Relaxed surfaces of Sb2Ni2Mg5Te4Zn (R3m)

Miller indices refer to the conventional cell with roughly a = 4.2 Å, c = 62.0 Å. A slab's termination, or an adsorbate's site, needn't be the most stable one. Unless it was free, the lattice is the bulk crystal's, which may come from another functional.

A (0001) slab (10 Mg, 4 Ni, 4 Sb, 8 Te and 2 Zn atoms), relaxed in RPBE with the first 20 atoms held:
28
Lattice="4.3018 0 0 0 7.451 0 0 0 35.2409" pbc="T T F"
Te 0 2.484 10.548
Te 2.151 6.209 10.548
Mg 2.151 1.242 12.245
Mg 0 4.967 12.245
Te 0 0 14.012
Te 2.151 3.726 14.012
Mg 2.151 1.242 15.708
Mg 0 4.967 15.708
Te 0 2.484 17.477
Te 2.151 6.209 17.477
Mg 2.151 1.242 19.137
Mg 0 4.967 19.137
Sb 0 0 21.047
Sb 2.151 3.726 21.047
Ni 2.151 1.242 21.839
Ni 0 4.967 21.839
Mg 0 2.484 22.784
Mg 2.151 6.209 22.784
Sb 2.151 1.242 24.527
Sb 0 4.967 24.527
Te 0 6.462 6.712
Mg 2.151 0.053 8.074
Mg 0 4.897 9.059
Ni 0 2.503 25.402
Ni 2.151 6.157 25.41
Zn 0 0.033 26.277
Zn 2.151 3.594 26.477
Te 0 2.417 27.944

A (0001) slab (10 Mg, 4 Ni, 4 Sb, 8 Te and 2 Zn atoms), relaxed in RPBE with the first 23 atoms held:
28
Lattice="4.3018 0 0 0 7.451 0 0 0 35.2409" pbc="T T F"
Te 0 2.417 6.046
Zn 2.151 3.594 7.514
Zn 0 0.033 7.714
Ni 0 2.503 8.589
Ni 2.151 6.157 8.581
Sb 2.151 1.242 9.464
Sb 0 4.967 9.464
Mg 0 2.484 11.207
Mg 2.151 6.209 11.207
Ni 2.151 1.242 12.152
Ni 0 4.967 12.152
Sb 0 0 12.944
Sb 2.151 3.726 12.944
Mg 2.151 1.242 14.854
Mg 0 4.967 14.854
Te 0 2.484 16.514
Te 2.151 6.209 16.514
Mg 2.151 1.242 18.283
Mg 0 4.967 18.283
Te 0 0 19.979
Te 2.151 3.726 19.979
Mg 2.151 1.242 21.746
Mg 0 4.967 21.746
Te 2.151 6.205 23.269
Te 0 2.541 23.76
Mg 0 5.196 24.987
Mg 2.151 0.688 25.473
Te 0 7.085 26.979

A (0001) slab with H added as an adsorbate (1 H, 20 Mg, 8 Ni, 8 Sb, 16 Te and 4 Zn atoms), relaxed in RPBE with the first 46 atoms held:
57
Lattice="4.3018 7.451 0 -4.3018 7.451 0 0 0 35.2409" pbc="T T F"
Te 0 6.462 5.462
Te 0 13.913 5.462
Mg -2.151 7.504 6.824
Mg 2.151 7.504 6.824
Mg 0 4.897 7.809
Mg 0 12.348 7.809
Te 0 2.484 9.298
Te -2.151 6.209 9.298
Te 2.151 6.209 9.298
Te 0 9.935 9.298
Mg 0 4.967 10.995
Mg -2.151 8.693 10.995
Mg 2.151 8.693 10.995
Mg 0 12.418 10.995
Te 0 0 12.762
Te -2.151 3.726 12.762
Te 2.151 3.726 12.762
Te 0 7.451 12.762
Mg 0 4.967 14.458
Mg -2.151 8.693 14.458
Mg 2.151 8.693 14.458
Mg 0 12.418 14.458
Te 0 2.484 16.227
Te -2.151 6.209 16.227
Te 2.151 6.209 16.227
Te 0 9.935 16.227
Mg 0 4.967 17.887
Mg -2.151 8.693 17.887
Mg 2.151 8.693 17.887
Mg 0 12.418 17.887
Sb 0 0 19.797
Sb -2.151 3.726 19.797
Sb 2.151 3.726 19.797
Sb 0 7.451 19.797
Ni 0 4.967 20.589
Ni -2.151 8.693 20.589
Ni 2.151 8.693 20.589
Ni 0 12.418 20.589
Mg 0 2.484 21.534
Mg -2.151 6.209 21.534
Mg 2.151 6.209 21.534
Mg 0 9.935 21.534
Sb 0 4.967 23.277
Sb -2.151 8.693 23.277
Sb 2.151 8.693 23.277
Sb 0 12.418 23.277
Ni 0.024 2.516 24.166
Ni -2.151 6.156 24.16
Ni -0.024 9.967 24.166
Ni 2.151 6.176 24.284
Zn -0.008 0.052 25.032
Zn 0.008 7.503 25.032
Zn 2.151 11.107 25.256
Zn 2.151 3.778 25.493
H 2.151 5.565 25.764
Te -0.003 2.453 26.702
Te 0.003 9.904 26.702

A (0001) slab with H added as an adsorbate (1 H, 20 Mg, 8 Ni, 8 Sb, 16 Te and 4 Zn atoms), relaxed in RPBE with the first 46 atoms held:
57
Lattice="4.3018 7.451 0 -4.3018 7.451 0 0 0 35.2409" pbc="T T F"
Te 0 6.462 5.462
Te 0 13.913 5.462
Mg -2.151 7.504 6.824
Mg 2.151 7.504 6.824
Mg 0 4.897 7.809
Mg 0 12.348 7.809
Te 0 2.484 9.298
Te -2.151 6.209 9.298
Te 2.151 6.209 9.298
Te 0 9.935 9.298
Mg 0 4.967 10.995
Mg -2.151 8.693 10.995
Mg 2.151 8.693 10.995
Mg 0 12.418 10.995
Te 0 0 12.762
Te -2.151 3.726 12.762
Te 2.151 3.726 12.762
Te 0 7.451 12.762
Mg 0 4.967 14.458
Mg -2.151 8.693 14.458
Mg 2.151 8.693 14.458
Mg 0 12.418 14.458
Te 0 2.484 16.227
Te -2.151 6.209 16.227
Te 2.151 6.209 16.227
Te 0 9.935 16.227
Mg 0 4.967 17.887
Mg -2.151 8.693 17.887
Mg 2.151 8.693 17.887
Mg 0 12.418 17.887
Sb 0 0 19.797
Sb -2.151 3.726 19.797
Sb 2.151 3.726 19.797
Sb 0 7.451 19.797
Ni 0 4.967 20.589
Ni -2.151 8.693 20.589
Ni 2.151 8.693 20.589
Ni 0 12.418 20.589
Mg 0 2.484 21.534
Mg -2.151 6.209 21.534
Mg 2.151 6.209 21.534
Mg 0 9.935 21.534
Sb 0 4.967 23.277
Sb -2.151 8.693 23.277
Sb 2.151 8.693 23.277
Sb 0 12.418 23.277
Ni 0 2.485 24.164
Ni 2.151 6.176 24.152
Ni 0 9.936 24.164
Ni -2.151 6.156 24.29
Zn -4.157 7.451 25.143
Zn -0.145 7.451 25.143
Zn -2.151 11.032 25.235
Zn 2.151 11.076 25.238
H -2.151 6.634 25.765
Te -0.01 2.347 26.705
Te 0.01 9.798 26.705

A (11-23) slab (20 Mg, 8 Ni, 8 Sb, 16 Te and 4 Zn atoms), relaxed in RPBE with the first 24 atoms held:
56
Lattice="7.451 0 0 -1.2418 21.0311 0 0 0 22.6978" pbc="T T F"
Te 1.242 16.616 9.654
Mg 3.726 18.267 9.824
Sb 6.209 20.166 10.019
Ni 3.726 20.955 10.1
Mg 2.484 0.864 10.197
Sb 4.967 2.598 10.375
Ni 2.484 3.575 10.476
Zn 0 4.216 10.541
Te 2.484 6.133 10.738
Mg 0 7.732 10.903
Te 4.967 9.503 11.085
Mg 0 11.191 11.259
Te 2.484 12.949 11.439
Mg 0 14.636 11.613
Te 4.967 16.396 11.794
Mg 0 18.047 11.963
Sb 2.484 19.947 12.159
Ni 0 20.735 12.24
Mg 6.209 0.644 12.336
Sb 1.242 2.378 12.515
Ni 6.209 3.355 12.615
Zn 3.726 3.996 12.681
Te 6.209 5.913 12.878
Mg 3.726 7.512 13.042
Te 2.231 13.807 6.58
Te 5.284 16.918 7.065
Te 5.401 6.163 7.553
Mg -0.081 15.061 7.625
Sb 2.448 20.52 7.797
Mg 6.164 1.107 8.041
Mg -0.025 18.596 7.979
Ni 1.288 0.308 8.115
Sb 1.151 2.884 8.156
Ni 6.214 3.891 8.494
Zn 3.673 4.377 8.467
Mg 1.361 12.166 8.554
Mg 3.793 15.005 8.601
Te 1.151 9.409 8.83
Mg 3.693 7.992 8.979
Te 6.175 13.137 9.432
Mg 3.705 11.023 13.077
Mg 3.445 14.658 13.413
Te 1.317 9.37 13.517
Mg 3.624 17.986 13.852
Te 5.761 12.857 13.994
Te 1.334 16.241 14.229
Ni 3.774 20.692 14.265
Sb 6.17 19.863 14.415
Mg 2.443 0.422 14.495
Ni 2.491 3.221 14.629
Sb 4.873 2.189 14.732
Zn -0.081 3.642 14.766
Mg 6.497 10.365 14.841
Mg -0.104 7.025 15.184
Te 4.889 8.404 15.739
Te 1.6 5.036 16.231

A (11-23) slab (20 Mg, 8 Ni, 8 Sb, 16 Te and 4 Zn atoms), relaxed in RPBE with the first 32 atoms held:
56
Lattice="7.451 0 0 -1.2418 21.0311 0 0 0 22.6978" pbc="T T F"
Te 2.231 13.807 5.33
Te 5.284 16.918 5.815
Te 5.401 6.163 6.303
Mg -0.081 15.061 6.375
Sb 2.448 20.52 6.547
Mg -0.025 18.596 6.729
Mg 6.164 1.107 6.791
Ni 1.288 0.308 6.865
Sb 1.151 2.884 6.906
Ni 6.214 3.891 7.244
Zn 3.673 4.377 7.217
Mg 1.361 12.166 7.304
Mg 3.793 15.005 7.351
Te 1.151 9.409 7.58
Mg 3.693 7.992 7.729
Te 6.175 13.137 8.182
Te 1.242 16.616 8.404
Mg 3.726 18.267 8.574
Sb 6.209 20.166 8.769
Mg 2.484 0.864 8.947
Ni 3.726 20.955 8.85
Sb 4.967 2.598 9.125
Ni 2.484 3.575 9.226
Zn 0 4.216 9.291
Te 2.484 6.133 9.488
Mg 0 7.732 9.653
Te 4.967 9.503 9.835
Mg 0 11.191 10.009
Te 2.484 12.949 10.189
Mg 0 14.636 10.363
Te 4.967 16.396 10.544
Mg 0 18.047 10.713
Sb 2.42 20.041 10.933
Ni -0.069 20.7 11.039
Mg 6.201 0.644 11.071
Sb 1.207 2.332 11.277
Ni 6.169 3.26 11.383
Zn 3.728 3.723 11.391
Te 6.229 5.822 11.375
Mg 3.959 7.514 11.737
Mg 3.676 11.017 11.824
Te 1.311 9.338 12.226
Mg 3.45 14.653 12.167
Mg 3.571 18.003 12.544
Te 5.725 12.82 12.783
Te 1.311 16.227 12.951
Ni 3.74 20.698 13.025
Sb 6.121 19.852 13.194
Mg 2.39 0.408 13.303
Ni 2.453 3.178 13.398
Sb 4.842 2.169 13.541
Zn -0.131 3.561 13.54
Mg 6.484 10.299 13.54
Mg -0.07 6.935 13.711
Te 4.931 8.27 14.413
Te 1.516 4.98 14.983

A (11-23) slab (20 Mg, 8 Ni, 8 Sb, 16 Te and 4 Zn atoms), relaxed in RPBE with the first 32 atoms held:
56
Lattice="7.451 0 0 -1.2418 21.0311 0 0 0 22.6978" pbc="T T F"
Te 1.6 5.036 5.217
Te 4.889 8.404 5.708
Mg -0.104 7.025 6.264
Mg 6.497 10.365 6.607
Sb 4.873 2.189 6.715
Zn -0.081 3.642 6.682
Ni 2.491 3.221 6.819
Mg 2.443 0.422 6.953
Sb 6.17 19.863 7.033
Te 1.334 16.241 7.219
Ni 3.774 20.692 7.183
Te 5.761 12.857 7.454
Mg 3.624 17.986 7.596
Te 1.317 9.37 7.93
Mg 3.445 14.658 8.035
Mg 3.726 7.512 8.405
Mg 3.705 11.023 8.37
Te 6.209 5.913 8.57
Ni 6.209 3.355 8.833
Zn 3.726 3.996 8.767
Sb 1.242 2.378 8.933
Mg 6.209 0.644 9.111
Ni 0 20.735 9.208
Sb 2.484 19.947 9.289
Mg 0 18.047 9.484
Te 4.967 16.396 9.654
Mg 0 14.636 9.835
Te 2.484 12.949 10.009
Mg 0 11.191 10.189
Te 4.967 9.503 10.363
Mg 0 7.732 10.545
Te 2.484 6.133 10.709
Zn 0.033 4.079 10.858
Ni 2.468 3.574 10.972
Sb 4.96 2.617 11.079
Mg 2.516 0.917 11.228
Ni 3.684 20.992 11.4
Sb 6.18 20.337 11.463
Te 1.519 16.787 11.67
Te 6.274 13.176 12.042
Mg 3.91 18.476 12.224
Mg 3.674 8.003 12.47
Te 1.148 9.438 12.623
Mg 4.003 15.074 12.648
Mg 1.513 12.193 12.847
Ni 6.201 3.965 12.928
Zn 3.658 4.42 12.971
Ni 1.282 0.438 13.339
Sb 1.136 2.986 13.306
Mg 0.148 18.695 13.362
Mg 6.143 1.22 13.456
Mg 0.154 15.201 13.627
Sb 2.436 20.682 13.771
Te 5.362 6.19 13.935
Te 5.46 16.997 14.337
Te 2.425 13.933 14.716

A (11-23) slab with H added as an adsorbate (1 H, 20 Mg, 8 Ni, 8 Sb, 16 Te and 4 Zn atoms), relaxed in RPBE with the first 32 atoms held:
57
Lattice="7.451 0 0 -1.2418 21.0311 0 0 0 22.6978" pbc="T T F"
Te 2.231 13.807 5.33
Te 5.284 16.918 5.815
Te 5.401 6.163 6.303
Mg -0.081 15.061 6.375
Sb 2.448 20.52 6.547
Mg -0.025 18.596 6.729
Mg 6.164 1.107 6.791
Ni 1.288 0.308 6.865
Sb 1.151 2.884 6.906
Ni 6.214 3.891 7.244
Zn 3.673 4.377 7.217
Mg 1.361 12.166 7.304
Mg 3.793 15.005 7.351
Te 1.151 9.409 7.58
Mg 3.693 7.992 7.729
Te 6.175 13.137 8.182
Te 1.242 16.616 8.404
Mg 3.726 18.267 8.574
Sb 6.209 20.166 8.769
Mg 2.484 0.864 8.947
Ni 3.726 20.955 8.85
Sb 4.967 2.598 9.125
Ni 2.484 3.575 9.226
Zn 0 4.216 9.291
Te 2.484 6.133 9.488
Mg 0 7.732 9.653
Te 4.967 9.503 9.835
Mg 0 11.191 10.009
Te 2.484 12.949 10.189
Mg 0 14.636 10.363
Te 4.967 16.396 10.544
Mg 0 18.047 10.713
Sb 2.425 20.027 10.859
Ni -0.054 20.698 11.044
Mg 6.146 0.617 11.123
Sb 1.206 2.303 11.283
Ni 6.177 3.248 11.374
Zn 3.729 3.704 11.396
Te 6.241 5.807 11.376
Mg 3.973 7.506 11.737
Mg 3.657 11.01 11.816
Te 1.317 9.314 12.232
Mg 3.458 14.656 12.157
Mg 3.418 18.009 12.615
Te 5.705 12.789 12.798
Te 1.251 16.158 12.937
Sb 6.076 19.853 13.122
Ni 3.641 20.552 13.179
Mg 2.403 0.299 13.376
Ni 2.454 3.122 13.392
Sb 4.86 2.137 13.51
Mg 6.478 10.263 13.532
Zn -0.137 3.481 13.573
Mg -0.051 6.886 13.723
H 2.461 19.915 14.016
Te 4.949 8.221 14.422
Te 1.526 4.914 14.988

A (11-23) slab with H added as an adsorbate (1 H, 20 Mg, 8 Ni, 8 Sb, 16 Te and 4 Zn atoms), relaxed in RPBE with the first 32 atoms held:
57
Lattice="7.451 0 0 -1.2418 21.0311 0 0 0 22.6978" pbc="T T F"
Te 1.6 5.036 5.217
Te 4.889 8.404 5.708
Mg -0.104 7.025 6.264
Mg 6.497 10.365 6.607
Sb 4.873 2.189 6.715
Zn -0.081 3.642 6.682
Ni 2.491 3.221 6.819
Mg 2.443 0.422 6.953
Sb 6.17 19.863 7.033
Te 1.334 16.241 7.219
Ni 3.774 20.692 7.183
Te 5.761 12.857 7.454
Mg 3.624 17.986 7.596
Te 1.317 9.37 7.93
Mg 3.445 14.658 8.035
Mg 3.726 7.512 8.405
Mg 3.705 11.023 8.37
Te 6.209 5.913 8.57
Ni 6.209 3.355 8.833
Zn 3.726 3.996 8.767
Sb 1.242 2.378 8.933
Mg 6.209 0.644 9.111
Ni 0 20.735 9.208
Sb 2.484 19.947 9.289
Mg 0 18.047 9.484
Te 4.967 16.396 9.654
Mg 0 14.636 9.835
Te 2.484 12.949 10.009
Mg 0 11.191 10.189
Te 4.967 9.503 10.363
Mg 0 7.732 10.545
Te 2.484 6.133 10.709
Zn 0.034 4.079 10.863
Ni 2.478 3.574 10.958
Sb 4.959 2.59 11.09
Mg 2.456 0.911 11.286
Sb 6.176 20.308 11.406
Ni 3.691 20.981 11.403
Te 1.466 16.789 11.699
Te 6.248 13.158 12.025
Mg 3.922 18.417 12.139
Mg 3.686 7.984 12.472
Te 1.149 9.405 12.634
Mg 3.917 15.019 12.648
Ni 6.202 3.921 12.927
Mg 1.457 12.161 12.875
Zn 3.639 4.346 13.029
Sb 1.161 2.962 13.271
Mg 0.016 18.697 13.437
Ni 1.167 0.341 13.527
Mg 6.133 1.147 13.549
Mg 0.103 15.178 13.634
Sb 2.377 20.662 13.68
Te 5.359 6.145 13.928
Te 5.372 16.943 14.331
H 6.179 21.024 14.495
Te 2.361 13.897 14.738

A (11-23) slab with H added as an adsorbate (1 H, 20 Mg, 8 Ni, 8 Sb, 16 Te and 4 Zn atoms), relaxed in RPBE with the first 32 atoms held:
57
Lattice="7.451 0 0 -1.2418 21.0311 0 0 0 22.6978" pbc="T T F"
Te 2.231 13.807 5.33
Te 5.284 16.918 5.815
Te 5.401 6.163 6.303
Mg -0.081 15.061 6.375
Sb 2.448 20.52 6.547
Mg -0.025 18.596 6.729
Mg 6.164 1.107 6.791
Ni 1.288 0.308 6.865
Sb 1.151 2.884 6.906
Ni 6.214 3.891 7.244
Zn 3.673 4.377 7.217
Mg 1.361 12.166 7.304
Mg 3.793 15.005 7.351
Te 1.151 9.409 7.58
Mg 3.693 7.992 7.729
Te 6.175 13.137 8.182
Te 1.242 16.616 8.404
Mg 3.726 18.267 8.574
Sb 6.209 20.166 8.769
Mg 2.484 0.864 8.947
Ni 3.726 20.955 8.85
Sb 4.967 2.598 9.125
Ni 2.484 3.575 9.226
Zn 0 4.216 9.291
Te 2.484 6.133 9.488
Mg 0 7.732 9.653
Te 4.967 9.503 9.835
Mg 0 11.191 10.009
Te 2.484 12.949 10.189
Mg 0 14.636 10.363
Te 4.967 16.396 10.544
Mg 0 18.047 10.713
Sb 2.432 20.073 10.981
Mg 6.209 0.629 11.065
Ni -0.07 20.704 11.053
Sb 1.183 2.33 11.269
Ni 6.146 3.249 11.384
Zn 3.7 3.753 11.377
Te 6.223 5.818 11.378
Mg 3.955 7.52 11.73
Mg 3.678 11.015 11.825
Te 1.308 9.342 12.227
Mg 3.443 14.668 12.165
Mg 3.643 18.044 12.554
Te 5.727 12.834 12.774
Te 1.344 16.278 12.963
Ni 3.813 20.786 13.094
Mg 2.392 0.449 13.296
Sb 6.22 19.692 13.252
Ni 2.361 3.234 13.366
Mg 6.487 10.315 13.536
Sb 4.758 2.3 13.566
Zn -0.191 3.584 13.565
Mg -0.091 6.951 13.716
H 6.27 0.119 14
Te 4.913 8.297 14.404
Te 1.472 4.999 15.005

A (0 1 -1 20) slab (20 Mg, 8 Ni, 8 Sb, 16 Te and 4 Zn atoms), relaxed in RPBE with the first 28 atoms held:
56
Lattice="4.3018 0 0 0 32.4737 0 0 0 23.0108" pbc="T T F"
Te 2.151 28.648 9.56
Zn 2.151 25.508 9.687
Te 2.151 6.288 10.001
Sb 2.151 22.56 10.042
Ni 0 24.143 9.994
Mg 0 30.634 9.989
Mg 2.151 3.25 10.249
Mg 2.151 19.537 10.309
Ni 0 17.979 10.386
Mg 0 8.33 10.497
Te 2.151 0.257 10.551
Sb 2.151 16.518 10.58
Mg 2.151 13.389 10.72
Te 2.151 10.42 11.051
Te 0 25.799 11.96
Zn 0 22.658 12.087
Te 0 3.438 12.401
Sb 0 19.71 12.442
Ni 2.151 21.293 12.394
Mg 2.151 27.784 12.389
Mg 0 0.4 12.649
Mg 0 16.688 12.709
Ni 2.151 15.129 12.786
Mg 2.151 5.481 12.897
Sb 0 13.669 12.981
Te 0 29.881 12.952
Mg 0 10.539 13.12
Te 0 7.57 13.451
Te 0 31.257 6.997
Te 0 8.872 7.516
Sb 0 25.421 7.47
Zn 0 28.456 7.536
Mg 2.151 0.522 7.727
Ni 2.151 26.911 7.747
Mg 0 22.477 7.863
Te 0 3.095 8.063
Mg 0 5.951 8.144
Sb 0 19.414 8.117
Ni 2.151 20.81 8.148
Mg 2.151 10.637 8.214
Te 0 13.067 8.54
Mg 0 15.837 8.774
Zn 2.151 19.89 14.539
Te 2.151 22.851 14.471
Ni 0 18.388 14.624
Mg 0 25.337 14.742
Mg 2.151 30.136 14.798
Te 2.151 0.586 14.888
Sb 2.151 16.963 14.892
Ni 0 12.112 15.047
Mg 2.151 13.783 15.099
Mg 0 3.018 15.214
Mg 2.151 7.751 15.335
Te 2.151 27.187 15.384
Sb 2.151 10.843 15.572
Te 2.151 4.865 15.878

A (0 1 -1 20) slab (20 Mg, 8 Ni, 8 Sb, 16 Te and 4 Zn atoms), relaxed in RPBE with the first 34 atoms held:
56
Lattice="4.3018 0 0 0 32.4737 0 0 0 23.0108" pbc="T T F"
Te 0 31.257 5.747
Sb 0 25.421 6.22
Te 0 8.872 6.266
Zn 0 28.456 6.286
Mg 2.151 0.522 6.477
Ni 2.151 26.911 6.497
Mg 0 22.477 6.613
Te 0 3.095 6.813
Mg 0 5.951 6.894
Sb 0 19.414 6.867
Ni 2.151 20.81 6.898
Mg 2.151 10.637 6.964
Te 0 13.067 7.29
Mg 0 15.837 7.524
Te 2.151 28.648 8.31
Zn 2.151 25.508 8.437
Ni 0 24.143 8.744
Mg 0 30.634 8.739
Te 2.151 6.288 8.751
Sb 2.151 22.56 8.792
Mg 2.151 3.25 8.999
Ni 0 17.979 9.136
Mg 2.151 19.537 9.059
Mg 0 8.33 9.247
Te 2.151 0.257 9.301
Sb 2.151 16.518 9.33
Mg 2.151 13.389 9.47
Te 2.151 10.42 9.801
Te 0 25.799 10.71
Zn 0 22.658 10.837
Ni 2.151 21.293 11.144
Mg 2.151 27.784 11.139
Te 0 3.438 11.151
Sb 0 19.71 11.192
Mg 0 16.648 11.491
Mg 0 0.471 11.575
Ni 2.151 15.086 11.619
Te 0 29.938 11.643
Mg 2.151 5.276 11.873
Mg 0 10.435 11.87
Sb 0 13.638 11.87
Te 0 7.489 12.145
Te 2.151 22.863 13.22
Zn 2.151 19.873 13.28
Ni 0 18.381 13.376
Mg 0 25.317 13.482
Mg 2.151 30.109 13.508
Te 2.151 0.586 13.736
Sb 2.151 16.951 13.667
Ni 0 12.013 13.834
Mg 2.151 13.702 13.932
Mg 0 3.01 14.012
Mg 2.151 7.751 14.036
Te 2.151 27.197 14.12
Sb 2.151 10.754 14.347
Te 2.151 4.834 14.755

A (0 1 -1 20) slab (20 Mg, 8 Ni, 8 Sb, 16 Te and 4 Zn atoms), relaxed in RPBE with the first 30 atoms held:
56
Lattice="4.3018 0 0 0 32.4737 0 0 0 23.0108" pbc="T T F"
Te 2.151 4.865 5.883
Sb 2.151 10.843 6.188
Mg 2.151 7.751 6.426
Te 2.151 27.187 6.377
Mg 0 3.018 6.547
Ni 0 12.112 6.714
Mg 2.151 13.783 6.662
Te 2.151 0.586 6.873
Sb 2.151 16.963 6.869
Mg 0 25.337 7.019
Mg 2.151 30.136 6.963
Ni 0 18.388 7.136
Zn 2.151 19.89 7.222
Te 2.151 22.851 7.29
Te 0 7.57 8.31
Mg 0 10.539 8.641
Sb 0 13.669 8.78
Te 0 29.881 8.809
Mg 2.151 5.481 8.863
Ni 2.151 15.129 8.974
Mg 0 0.4 9.112
Mg 0 16.688 9.052
Sb 0 19.71 9.318
Te 0 3.438 9.36
Ni 2.151 21.293 9.367
Mg 2.151 27.784 9.371
Zn 0 22.658 9.674
Te 0 25.799 9.801
Te 2.151 10.42 10.71
Mg 2.151 13.389 11.041
Te 2.151 0.333 11.217
Sb 2.151 16.515 11.216
Mg 0 8.509 11.428
Mg 2.151 19.521 11.439
Ni 0 17.993 11.501
Mg 2.151 3.247 11.656
Te 2.151 6.344 11.685
Sb 2.151 22.563 11.767
Ni 0 24.153 11.751
Zn 2.151 25.435 12.054
Te 2.151 28.795 12.148
Mg 0 30.926 12.052
Mg 0 15.81 13.007
Te 0 13.044 13.261
Mg 0 6.017 13.549
Mg 2.151 10.718 13.574
Ni 2.151 20.82 13.634
Sb 0 19.45 13.679
Te 0 3.164 13.79
Mg 0 22.517 13.921
Ni 2.151 26.979 13.901
Mg 2.151 0.623 14.095
Zn 0 28.477 14.079
Sb 0 25.482 14.245
Te 0 8.926 14.32
Te 0 31.374 14.9

A (0 1 -1 20) slab with H added as an adsorbate (1 H, 40 Mg, 16 Ni, 16 Sb, 32 Te and 8 Zn atoms), relaxed in RPBE with the first 60 atoms held:
113
Lattice="8.6037 0 0 0 32.4737 0 0 0 23.0108" pbc="T T F"
Te 2.151 4.865 5.883
Te 6.453 4.865 5.883
Sb 2.151 10.843 6.188
Sb 6.453 10.843 6.188
Mg 2.151 7.751 6.426
Mg 6.453 7.751 6.426
Te 2.151 27.187 6.377
Te 6.453 27.187 6.377
Mg 0 3.018 6.547
Mg 4.302 3.018 6.547
Ni 0 12.112 6.714
Ni 4.302 12.112 6.714
Mg 2.151 13.783 6.662
Mg 6.453 13.783 6.662
Te 2.151 0.586 6.873
Te 6.453 0.586 6.873
Sb 2.151 16.963 6.869
Sb 6.453 16.963 6.869
Mg 0 25.337 7.019
Mg 4.302 25.337 7.019
Mg 2.151 30.136 6.963
Mg 6.453 30.136 6.963
Ni 0 18.388 7.136
Ni 4.302 18.388 7.136
Zn 2.151 19.89 7.222
Zn 6.453 19.89 7.222
Te 2.151 22.851 7.29
Te 6.453 22.851 7.29
Te 0 7.57 8.31
Te 4.302 7.57 8.31
Mg 0 10.539 8.641
Mg 4.302 10.539 8.641
Sb 0 13.669 8.78
Sb 4.302 13.669 8.78
Te 0 29.881 8.809
Te 4.302 29.881 8.809
Mg 2.151 5.481 8.863
Mg 6.453 5.481 8.863
Ni 2.151 15.129 8.974
Ni 6.453 15.129 8.974
Mg 0 0.4 9.112
Mg 4.302 0.4 9.112
Mg 0 16.688 9.052
Mg 4.302 16.688 9.052
Sb 0 19.71 9.318
Sb 4.302 19.71 9.318
Te 0 3.438 9.36
Te 4.302 3.438 9.36
Ni 2.151 21.293 9.367
Ni 6.453 21.293 9.367
Mg 2.151 27.784 9.371
Mg 6.453 27.784 9.371
Zn 0 22.658 9.674
Zn 4.302 22.658 9.674
Te 0 25.799 9.801
Te 4.302 25.799 9.801
Te 2.151 10.42 10.71
Te 6.453 10.42 10.71
Mg 2.151 13.389 11.041
Mg 6.453 13.389 11.041
Te 2.151 0.344 11.215
Te 6.453 0.347 11.215
Sb 2.151 16.531 11.212
Sb 6.453 16.518 11.211
Mg 0 8.51 11.43
Mg 4.302 8.51 11.43
Mg 6.453 19.524 11.448
Ni 0.003 17.997 11.482
Ni 4.299 17.997 11.482
Mg 2.151 19.553 11.497
Mg 2.151 3.257 11.659
Mg 6.453 3.257 11.66
Te 2.151 6.348 11.686
Te 6.453 6.348 11.687
Sb 2.151 22.562 11.683
Sb 6.453 22.568 11.792
Ni 0.009 24.149 11.763
Ni 4.293 24.149 11.763
Mg 0.001 30.941 12.042
Mg 4.301 30.941 12.042
Zn 2.151 25.417 12.113
Zn 6.453 25.441 12.071
Te 2.151 28.816 12.138
Te 6.453 28.834 12.13
Mg 0.003 15.829 13.01
Mg 4.299 15.829 13.01
Te 0.001 13.058 13.259
Te 4.301 13.058 13.259
Mg 0 6.023 13.552
Mg 4.301 6.023 13.552
Mg 2.151 10.723 13.573
Mg 6.453 10.723 13.572
Sb 0.019 19.491 13.626
Sb 4.283 19.491 13.626
Ni 6.453 20.842 13.643
Te 0 3.17 13.793
Te 4.301 3.17 13.793
Ni 2.151 20.96 13.763
Ni 2.151 27.011 13.905
Ni 6.453 27.029 13.888
Mg 0.094 22.555 14.003
Mg 4.208 22.555 14.003
Mg 2.151 0.63 14.095
Mg 6.453 0.627 14.093
Zn 0 28.513 14.069
Zn 4.302 28.513 14.069
Sb 4.322 25.535 14.228
Sb 8.583 25.535 14.228
Te 0 8.933 14.321
Te 4.302 8.933 14.321
H 2.151 22.218 14.728
Te 0.001 31.381 14.898
Te 4.301 31.381 14.898
